Relaxed surfaces of OsAl3 (P63/mmc)

Miller indices refer to the conventional cell with roughly a = 4.2 Å, c = 7.8 Å. A slab's termination, or an adsorbate's site, needn't be the most stable one. Unless it was free, the lattice is the bulk crystal's, which may come from another functional.

A (0001) slab (12 Al and 4 Os atoms), relaxed in r2SCAN:
16
Lattice="4.2314 0 0 -2.1157 3.6645 0 0 0 29.0162" pbc="T T F"
Al 2.116 1.222 7.403
Al 0 0 8.411
Os 0 2.443 8.563
Al 2.116 1.222 9.969
Al 0 2.443 11.158
Al 0 0 12.52
Os 2.116 1.222 12.529
Al 0 2.443 13.874
Al 2.116 1.222 15.142
Al 0 0 16.497
Os 0 2.443 16.487
Al 2.116 1.222 17.858
Al 0 2.443 19.048
Os 2.116 1.222 20.454
Al 0 0 20.605
Al 0 2.443 21.613

A (10-10) slab (18 Al and 6 Os atoms), relaxed in r2SCAN:
24
Lattice="4.2314 0 0 0 7.9463 0 0 0 25.3736" pbc="T T F"
Al 0 1.987 7.2
Os 2.116 1.987 8.453
Al 2.116 4.572 8.503
Al 2.116 7.348 8.503
Al 0 0.621 9.604
Al 0 3.353 9.604
Os 0 5.96 9.616
Al 2.116 1.987 10.871
Al 2.116 5.96 10.856
Al 0 4.592 12.045
Al 0 7.327 12.045
Os 0 1.987 12.1
Al 2.116 0.619 13.329
Al 2.116 3.354 13.329
Os 2.116 5.96 13.274
Al 0 1.987 14.517
Al 0 5.96 14.503
Os 2.116 1.987 15.757
Al 2.116 4.594 15.77
Al 2.116 7.326 15.77
Al 0 0.598 16.87
Al 0 3.375 16.87
Os 0 5.96 16.921
Al 2.116 5.96 18.173

A (20-21) slab (36 Al and 12 Os atoms), relaxed in r2SCAN:
48
Lattice="4.2314 0 0 2.1157 16.3097 0 0 0 25.9852" pbc="T T F"
Al 4.231 1.918 7.206
Al 4.231 15.422 8.087
Os 2.116 1.672 8.435
Al 2.116 11.47 8.477
Al 4.231 9.472 8.868
Os 2.116 13.912 8.857
Al 2.116 4.179 9.006
Al 4.231 0.147 9.317
Al 2.116 6.831 9.606
Al 4.231 2.756 9.847
Al 4.231 13.407 9.894
Os 2.116 9.458 9.995
Os 4.231 5.293 10.394
Al 2.116 1.158 10.807
Al 4.231 7.786 10.991
Al 2.116 11.994 10.998
Al 2.116 14.636 11.38
Al 2.116 4.99 11.623
Al 4.231 10.433 11.625
Os 4.231 0.834 11.999
Os 4.231 12.962 12.338
Al 2.116 8.826 12.403
Al 4.231 3.39 12.491
Al 4.231 15.548 12.893
Al 4.231 6.034 13.092
Al 2.116 1.883 13.495
Os 4.231 8.62 13.647
Al 2.116 12.757 13.582
Os 2.116 4.439 13.986
Al 4.231 0.283 14.362
Al 4.231 11.15 14.36
Al 2.116 6.947 14.606
Al 2.116 9.589 14.987
Al 4.231 13.796 14.994
Al 4.231 4.115 15.178
Os 4.231 16.29 15.592
Os 2.116 12.124 15.99
Al 2.116 2.517 16.138
Al 4.231 8.176 16.091
Al 2.116 14.752 16.379
Al 2.116 5.126 16.668
Al 4.231 1.094 16.98
Os 2.116 7.671 17.129
Al 4.231 12.111 17.117
Os 4.231 3.601 17.55
Al 2.116 10.113 17.508
Al 4.231 6.16 17.898
Al 2.116 3.355 18.78

A (10-11) slab (24 Al and 8 Os atoms), relaxed in r2SCAN:
32
Lattice="4.2314 0 0 2.1157 8.7506 0 0 0 27.1079" pbc="T T F"
Al 2.116 0.068 7.609
Al 4.231 2.084 7.588
Al 2.116 6.027 7.925
Os 4.231 4.428 8.399
Os 2.116 8.583 8.732
Al 2.116 3.725 9.343
Al 4.231 6.794 9.39
Al 4.231 2.12 10.148
Al 2.116 0.48 10.49
Al 4.231 4.615 11.026
Al 2.116 7.531 11.003
Os 2.116 2.82 11.645
Os 4.231 6.991 12.11
Al 2.116 5.232 12.664
Al 4.231 2.385 12.808
Al 2.116 0.597 13.271
Al 2.116 7.696 13.837
Al 4.231 5.908 14.3
Al 2.116 3.061 14.444
Os 4.231 1.303 14.998
Os 2.116 5.473 15.463
Al 2.116 0.763 16.105
Al 4.231 3.678 16.082
Al 2.116 7.814 16.618
Al 4.231 6.174 16.96
Al 4.231 1.5 17.718
Al 2.116 4.569 17.765
Os 4.231 8.461 18.376
Os 4.231 3.865 18.709
Al 2.116 2.266 19.183
Al 4.231 6.209 19.52
Al 2.116 8.226 19.499
